Relaxed surfaces of FeOF (Pbam)

Miller indices refer to the conventional cell with roughly a = 6.6 Å, b = 13.1 Å, c = 3.0 Å. A slab's termination, or an adsorbate's site, needn't be the most stable one. Unless it was free, the lattice is the bulk crystal's, which may come from another functional.

A (010) slab (8 F, 8 Fe and 8 O atoms), relaxed in r2SCAN:
24
Lattice="3.0128 0 0 0 6.5598 0 0 0 26.5566" pbc="T T F"
F 0 4.807 7.076
O 1.506 0.358 8.184
F 1.506 2.864 8.241
Fe 1.506 5.031 8.348
Fe 0 1.465 8.563
O 0 4.916 9.606
O 0 1.59 10.38
Fe 0 4.764 11.443
Fe 1.506 1.749 11.576
O 1.506 3.593 11.691
F 1.506 6.205 11.664
F 0 1.544 12.978
F 0 5.016 13.579
F 1.506 0.355 14.893
O 1.506 2.966 14.866
Fe 1.506 4.811 14.98
Fe 0 1.796 15.113
O 0 4.97 16.177
O 0 1.644 16.95
Fe 0 5.095 17.994
Fe 1.506 1.528 18.209
F 1.506 3.696 18.316
O 1.506 6.202 18.373
F 0 1.753 19.481

A (010) slab with H2O added as an adsorbate (16 F, 16 Fe, 2 H and 17 O atoms), relaxed in r2SCAN with the first 34 atoms held:
51
Lattice="6.0255 0 0 0 6.5598 0 0 0 26.5566" pbc="T T F"
F 0 4.807 5.826
F 3.013 4.807 5.826
O 1.506 0.358 6.934
O 4.519 0.358 6.934
F 1.506 2.864 6.991
F 4.519 2.864 6.991
Fe 1.506 5.031 7.098
Fe 4.519 5.031 7.098
Fe 0 1.465 7.313
Fe 3.013 1.465 7.313
O 0 4.916 8.356
O 3.013 4.916 8.356
O 0 1.59 9.13
O 3.013 1.59 9.13
Fe 0 4.764 10.193
Fe 3.013 4.764 10.193
Fe 1.506 1.749 10.326
Fe 4.519 1.749 10.326
O 1.506 3.593 10.441
O 4.519 3.593 10.441
F 1.506 6.205 10.414
F 4.519 6.205 10.414
F 0 1.544 11.728
F 3.013 1.544 11.728
F 0 5.016 12.329
F 3.013 5.016 12.329
F 1.506 0.355 13.643
F 4.519 0.355 13.643
O 1.506 2.966 13.616
O 4.519 2.966 13.616
Fe 1.506 4.811 13.73
Fe 4.519 4.811 13.73
Fe 0 1.796 13.863
Fe 3.013 1.796 13.863
O 3.012 4.999 14.898
O 0.001 4.954 14.961
O 0.003 1.628 15.707
O 3.01 1.597 15.685
Fe 3.014 5.1 16.705
Fe 6.018 5.071 16.822
Fe 1.521 1.512 16.924
Fe 4.505 1.517 16.925
F 1.601 3.647 16.952
F 4.442 3.65 16.951
O 4.504 6.212 17.11
O 1.515 6.199 17.152
F 3.012 1.75 18.238
F 0.001 1.843 18.263
H 6.003 3.475 18.889
O 5.963 4.454 18.908
H 0.706 4.753 19.404

A (010) slab (16 F, 16 Fe and 16 O atoms), relaxed in r2SCAN with the first 34 atoms held:
48
Lattice="6.0255 0 0 0 6.5598 0 0 0 26.5566" pbc="T T F"
F 0 4.807 5.826
F 3.013 4.807 5.826
O 1.506 0.358 6.934
O 4.519 0.358 6.934
F 1.506 2.864 6.991
F 4.519 2.864 6.991
Fe 1.506 5.031 7.098
Fe 4.519 5.031 7.098
Fe 0 1.465 7.313
Fe 3.013 1.465 7.313
O 0 4.916 8.356
O 3.013 4.916 8.356
O 0 1.59 9.13
O 3.013 1.59 9.13
Fe 0 4.764 10.193
Fe 3.013 4.764 10.193
Fe 1.506 1.749 10.326
Fe 4.519 1.749 10.326
O 1.506 3.593 10.441
O 4.519 3.593 10.441
F 1.506 6.205 10.414
F 4.519 6.205 10.414
F 0 1.544 11.728
F 3.013 1.544 11.728
F 0 5.016 12.329
F 3.013 5.016 12.329
F 1.506 0.355 13.643
F 4.519 0.355 13.643
O 1.506 2.966 13.616
O 4.519 2.966 13.616
Fe 1.506 4.811 13.73
Fe 4.519 4.811 13.73
Fe 0 1.796 13.863
Fe 3.013 1.796 13.863
O 0 4.969 14.929
O 3.013 4.972 14.927
O 0 1.64 15.7
O 3.013 1.638 15.7
Fe 0 5.088 16.746
Fe 3.012 5.09 16.744
Fe 1.507 1.522 16.958
Fe 4.519 1.522 16.959
F 1.508 3.691 17.064
F 4.518 3.691 17.064
O 1.505 6.196 17.126
O 4.52 6.196 17.126
F 3.013 1.747 18.23
F 0 1.752 18.23
